Relaxed point defects in Hg3BeSe4 (I-42m)

Each is one defect in a periodic cell, named by the atoms that it adds and removes. Nearby atoms may have rearranged, and its site needn't be the most stable one. Unless it was free, the lattice is the bulk crystal's, which may come from another functional.

Be in place of one Se atom (Be7Hg18Se23, charge +2), loosely relaxed in r2SCAN+rVV10:
48
Lattice="2.9469 -8.8408 -5.8328 2.9469 8.8408 -5.8328 8.8408 -2.9469 5.8328" pbc="T T T"
Hg 6.132 -2.914 -8.895
Hg 8.317 0.451 -8.477
Hg 6.414 2.501 -8.508
Se 7.22 -4.694 -7.276
Se 4.835 4.54 -7.308
Se 4.847 -1.151 -7.239
Se 10.221 -1.073 -7.226
Be 5.659 0.846 -6.994
Hg 8.935 -3.105 -6.098
Be 11.694 0.019 -5.896
Be 5.972 -5.865 -5.848
Hg 14.651 -2.897 -5.807
Be 5.635 -0.687 -5.263
Se 4.917 1.296 -4.964
Se 10.542 -4.583 -4.58
Se 4.711 7.346 -4.611
Se 7.089 -7.217 -4.5
Se 4.618 -4.668 -4.496
Se 13.115 -1.123 -4.549
Se 10.429 1.26 -4.507
Se 7.176 4.671 -4.544
Se 7.36 -1.556 -4.45
Hg 8.851 -5.934 -3.075
Hg 11.662 -2.743 -3.113
Hg 5.988 2.808 -3.039
Hg 11.825 2.904 -2.9
Hg 5.906 -3.087 -2.812
Hg 8.757 -0.033 -2.81
Hg 2.69 -0.126 -2.682
Se 10.057 -7.611 -1.412
Se 10.132 4.331 -1.417
Se 7.737 -4.232 -1.32
Se 4.332 -1.615 -1.317
Se 7.552 1.688 -1.257
Se 1.63 1.752 -1.292
Se 10.245 -1.607 -1.235
Hg 11.706 0.365 -0.285
Be 2.986 -2.886 -0.066
Be 8.919 3.044 -0.053
Be 8.903 -2.884 0.011
Hg 5.88 0.076 0.075
Hg 11.535 -6.265 0.257
Hg 6.197 -5.555 0.35
Se 10.213 -4.236 1.255
Se 7.557 -1.643 1.273
Se 10.162 1.774 1.292
Hg 8.896 0.018 2.808
Hg 5.772 -2.72 2.954

Be in place of one Se atom (Be7Hg18Se23, charge -2), loosely relaxed in r2SCAN+rVV10:
48
Lattice="2.9469 -8.8408 -5.8328 2.9469 8.8408 -5.8328 8.8408 -2.9469 5.8328" pbc="T T T"
Hg 5.856 0.025 -11.471
Hg 5.93 -2.712 -8.828
Hg 8.488 0.443 -8.606
Hg 5.81 1.991 -7.401
Se 7.138 -4.512 -7.204
Se 4.362 -1.316 -7.168
Se 10.693 -1.185 -7.189
Se 4.792 4.547 -7.245
Be 7.573 0.705 -6.557
Hg 8.965 -2.874 -6.29
Be 5.951 -5.808 -5.814
Be 5.408 0.117 -5.843
Be 5.893 5.875 -5.826
Hg 3.013 -3.121 -5.745
Be 11.966 -0.118 -5.708
Se 7.221 -0.861 -5.049
Se 10.423 -4.566 -4.656
Se 7.223 -7.205 -4.633
Se 7.25 4.672 -4.579
Se 4.697 7.231 -4.61
Se 10.684 1.246 -4.549
Se 4.497 -4.854 -4.435
Se 4.32 1.384 -4.432
Se 13.331 -1.162 -4.314
Hg 11.718 -2.856 -3.14
Hg 8.829 0.095 -3.082
Hg 5.899 3.049 -3.056
Hg 8.829 -5.924 -2.98
Hg 11.811 2.861 -2.878
Hg 2.749 -0.052 -2.835
Hg 5.646 -3.404 -2.701
Se 10.127 -1.562 -1.392
Se 7.55 1.722 -1.393
Se 10.144 -7.574 -1.307
Se 7.67 -4.219 -1.289
Se 4.264 -1.646 -1.318
Se 10.207 4.262 -1.306
Se 1.646 1.714 -1.245
Hg 5.786 -6.163 -0.372
Hg 5.963 0.02 -0.072
Hg 11.719 0.219 -0.139
Be 8.843 3.013 -0.055
Be 8.929 -2.863 -0.035
Se 10.13 -4.278 1.247
Se 7.612 -1.623 1.251
Se 10.103 1.761 1.294
Hg 5.928 -2.937 2.893
Hg 8.886 0.023 2.906

Be in place of one Se atom (Be7Hg18Se23, charge +1, atomic moments summing to 0.7 μB), loosely relaxed in r2SCAN+rVV10:
48
Lattice="2.9469 -8.8408 -5.8328 2.9469 8.8408 -5.8328 8.8408 -2.9469 5.8328" pbc="T T T"
Hg 6.025 -2.89 -9.288
Hg 6.219 2.003 -7.761
Se 7.047 -4.461 -7.268
Se 10.583 -1.154 -7.339
Se 4.821 4.549 -7.232
Se 4.615 -1.277 -7.126
Be 3.562 0.466 -6.364
Hg 8.833 -2.776 -6.301
Be 5.962 -5.814 -5.803
Hg 3.125 -3.118 -5.684
Hg 3.138 -8.753 -5.627
Be 5.733 -0.462 -5.454
Se 10.29 -4.61 -4.756
Se 4.706 1.27 -4.673
Se 7.288 4.505 -4.678
Se 10.63 1.328 -4.593
Se 7.225 -7.17 -4.544
Se 7.332 -1.456 -4.472
Se 13.344 -1.036 -4.461
Se 4.534 -4.881 -4.398
Se 4.94 7.389 -4.388
Hg 11.663 -2.763 -3.827
Hg 8.731 0.324 -3.175
Hg 5.898 -3.24 -2.953
Hg 8.822 -5.878 -2.871
Hg 3.029 -0.025 -2.927
Hg 6.048 3.266 -2.75
Hg 5.825 -8.069 -2.326
Se 4.337 -1.721 -1.366
Se 10.204 -7.501 -1.32
Se 7.724 -4.138 -1.27
Se 10.544 -1.677 -1.307
Se 7.547 1.64 -1.3
Se 1.817 1.655 -1.314
Se 10.24 4.363 -1.244
Hg 5.92 -6.047 -0.319
Hg 11.568 0.634 -0.265
Be 8.969 -8.858 -0.052
Be 8.845 3.053 -0.069
Be 2.976 -2.905 -0.01
Be 9.095 -2.905 -0.012
Hg 5.827 -0.062 0.033
Se 7.687 -1.636 1.188
Se 10.252 -4.291 1.285
Se 9.924 1.737 1.388
Hg 6.004 -3.011 2.761
Hg 8.891 -5.852 2.97
Hg 8.776 -0.234 3.081

Be in place of one Se atom (Be7Hg18Se23, charge -1, atomic moments summing to 0.7 μB), relaxed in r2SCAN+rVV10:
48
Lattice="2.9469 -8.8408 -5.8328 2.9469 8.8408 -5.8328 8.8408 -2.9469 5.8328" pbc="T T T"
Hg 5.9 0.021 -11.47
Hg 5.895 -2.707 -8.843
Hg 5.795 1.965 -7.513
Se 7.106 -4.522 -7.219
Se 4.336 -1.318 -7.172
Se 10.665 -1.228 -7.219
Se 4.768 4.57 -7.195
Be 7.544 0.733 -6.539
Hg 8.929 -2.907 -6.292
Be 5.384 0.104 -5.856
Be 5.933 -5.811 -5.807
Be 5.9 5.892 -5.772
Hg 3.006 -3.129 -5.736
Be 11.925 -0.096 -5.732
Se 7.222 -0.829 -5.072
Se 10.43 -4.538 -4.669
Se 7.277 4.543 -4.66
Se 7.267 -7.177 -4.648
Se 10.634 1.253 -4.544
Se 4.311 1.387 -4.461
Se 4.476 -4.87 -4.427
Se 4.778 7.307 -4.447
Se 13.301 -1.159 -4.335
Hg 11.701 -2.839 -3.126
Hg 8.904 -5.91 -2.992
Hg 8.8 0.09 -3.036
Hg 5.868 3.027 -3.041
Hg 8.841 5.816 -2.987
Hg 2.756 -0.055 -2.85
Hg 11.818 2.882 -2.879
Hg 5.805 -8.281 -2.697
Hg 5.592 -3.374 -2.715
Se 10.099 -1.567 -1.379
Se 7.536 1.737 -1.373
Se 10.129 -7.576 -1.307
Se 7.661 -4.2 -1.345
Se 4.245 -1.635 -1.293
Se 10.219 4.281 -1.282
Se 1.652 1.697 -1.24
Hg 5.948 -6.173 -0.467
Hg 5.991 -0.015 -0.084
Hg 11.69 0.217 -0.134
Be 8.905 -2.878 -0.013
Be 8.85 3.022 -0.04
Se 10.127 -4.286 1.243
Se 7.596 -1.642 1.276
Se 10.083 1.754 1.311
Hg 8.877 0.002 2.921

One Hg vacancy (Be16Hg47Se64, charge -2), relaxed in r2SCAN+rVV10:
127
Lattice="0 -11.7877 -11.6656 -11.7877 0 -11.6656 11.7877 0 -11.6656" pbc="T T T"
Se 1.284 -10.499 -30.534
Hg 2.91 -8.878 -29.157
Hg -2.949 -8.837 -29.13
Se -1.277 -10.517 -27.89
Se 4.599 -10.512 -27.881
Se 1.273 -7.19 -27.883
Hg -5.902 -8.869 -26.26
Hg -2.928 -5.896 -26.263
Hg -2.958 -11.773 -26.249
Hg 5.871 -8.867 -26.226
Hg -0.03 -8.84 -26.24
Hg 2.914 -5.908 -26.232
Se -4.264 -10.157 -24.62
Se 1.64 -10.145 -24.637
Se 7.544 -10.133 -24.643
Se -1.641 -7.528 -24.616
Se 4.246 -7.536 -24.614
Se 1.648 -4.244 -24.638
Be -2.957 -8.841 -23.386
Be 2.943 -8.847 -23.373
Be 8.856 -8.86 -23.327
Hg -5.898 -5.896 -23.293
Be 2.927 -2.938 -23.321
Hg -0.001 -11.785 -23.229
Hg 5.898 -5.893 -23.203
Hg -0.001 -5.827 -23.215
Se 10.247 -10.254 -22.329
Se 1.533 -1.549 -22.323
Se -7.592 -10.102 -22.004
Se -1.686 -10.117 -22.029
Se 4.223 -10.129 -22.038
Se -4.232 -7.573 -22.04
Se 1.661 -7.568 -22.035
Se 7.566 -7.572 -22.01
Se -1.701 -4.216 -22.004
Se 4.219 -4.226 -22.008
Hg 8.971 -11.619 -20.557
Hg 11.629 -8.982 -20.561
Hg 0.14 -2.811 -20.562
Hg 2.798 -0.165 -20.552
Hg 2.94 -11.776 -20.392
Hg -5.899 -8.868 -20.404
Hg 5.896 -8.862 -20.383
Hg -0.001 -8.842 -20.394
Hg -2.947 -5.906 -20.4
Hg 2.918 -5.885 -20.381
Hg 8.85 -5.9 -20.38
Hg 5.883 -2.933 -20.379
Se -1.292 -1.284 -18.873
Se -4.577 -10.469 -18.77
Se 1.298 -10.482 -18.773
Se 7.223 -10.532 -18.828
Se -7.197 -7.197 -18.801
Se -1.322 -7.219 -18.774
Se 4.58 -7.204 -18.789
Se 10.53 -7.231 -18.833
Se -4.603 -4.591 -18.797
Se 1.246 -4.557 -18.833
Se 7.203 -4.582 -18.78
Se 4.557 -1.258 -18.828
Be -5.899 -11.78 -17.551
Be -0.014 -5.895 -17.555
Be -0.003 -0.002 -17.588
Be -5.898 -5.898 -17.55
Be 5.89 -5.898 -17.549
Hg 2.945 -2.953 -17.466
Hg -2.911 -2.906 -17.501
Hg -2.92 -8.865 -17.291
Hg 2.952 -8.835 -17.35
Hg -8.862 -2.918 -17.29
Hg 8.842 -2.946 -17.346
Se 4.595 -10.56 -16.183
Se -4.636 -7.166 -16.185
Se 1.225 -7.193 -16.183
Se 7.17 -7.181 -16.214
Se -7.163 -4.634 -16.185
Se -1.289 -4.608 -16.223
Se 4.609 -4.616 -16.215
Se 10.554 -4.603 -16.18
Se -4.611 -1.288 -16.219
Se 1.266 -1.28 -16.225
Se 7.184 -1.236 -16.181
Se -1.258 -10.537 -16.128
Hg -2.934 -5.888 -14.571
Hg 2.914 -5.896 -14.599
Hg 0 -2.951 -14.58
Hg -5.897 -2.924 -14.563
Hg 5.878 -2.917 -14.595
Hg 2.938 -0.025 -14.579
Hg 2.833 -11.649 -14.43
Hg 0.12 -8.943 -14.427
Hg 11.656 -2.842 -14.429
Hg 8.941 -0.135 -14.427
Se -1.659 -7.541 -12.977
Se 4.247 -7.535 -13.001
Se -4.254 -4.25 -12.957
Se 1.629 -4.257 -12.958
Se 7.522 -4.259 -13.004
Se -7.559 -1.655 -12.978
Se -1.649 -1.64 -12.968
Se 4.254 -1.63 -12.947
Se 1.543 -10.233 -12.711
Se 10.229 -1.561 -12.712
Be 2.941 -8.844 -11.752
Be 8.832 -2.959 -11.755
Be 2.945 -2.954 -11.721
Be -2.949 -2.948 -11.71
Hg 0.002 -5.96 -11.558
Hg -5.971 -0.003 -11.561
Hg 5.97 0 -11.547
Se -1.671 -4.23 -10.374
Se 4.212 -4.231 -10.375
Se -4.233 -1.669 -10.376
Se 1.671 -1.68 -10.363
Se 1.69 -7.582 -10.338
Se 7.584 -1.697 -10.337
Hg 2.917 -5.886 -8.727
Hg -0.018 -2.957 -8.729
Hg 5.877 -2.932 -8.746
Hg -2.97 -0.014 -8.728
Se 1.311 -4.567 -7.102
Se -1.308 -1.303 -7.114
Se 4.567 -1.318 -7.111
Be 0.005 -5.901 -5.887
Be 5.892 -0.016 -5.888
Be -0.005 -0.004 -5.85
Se 1.25 -1.256 -4.464
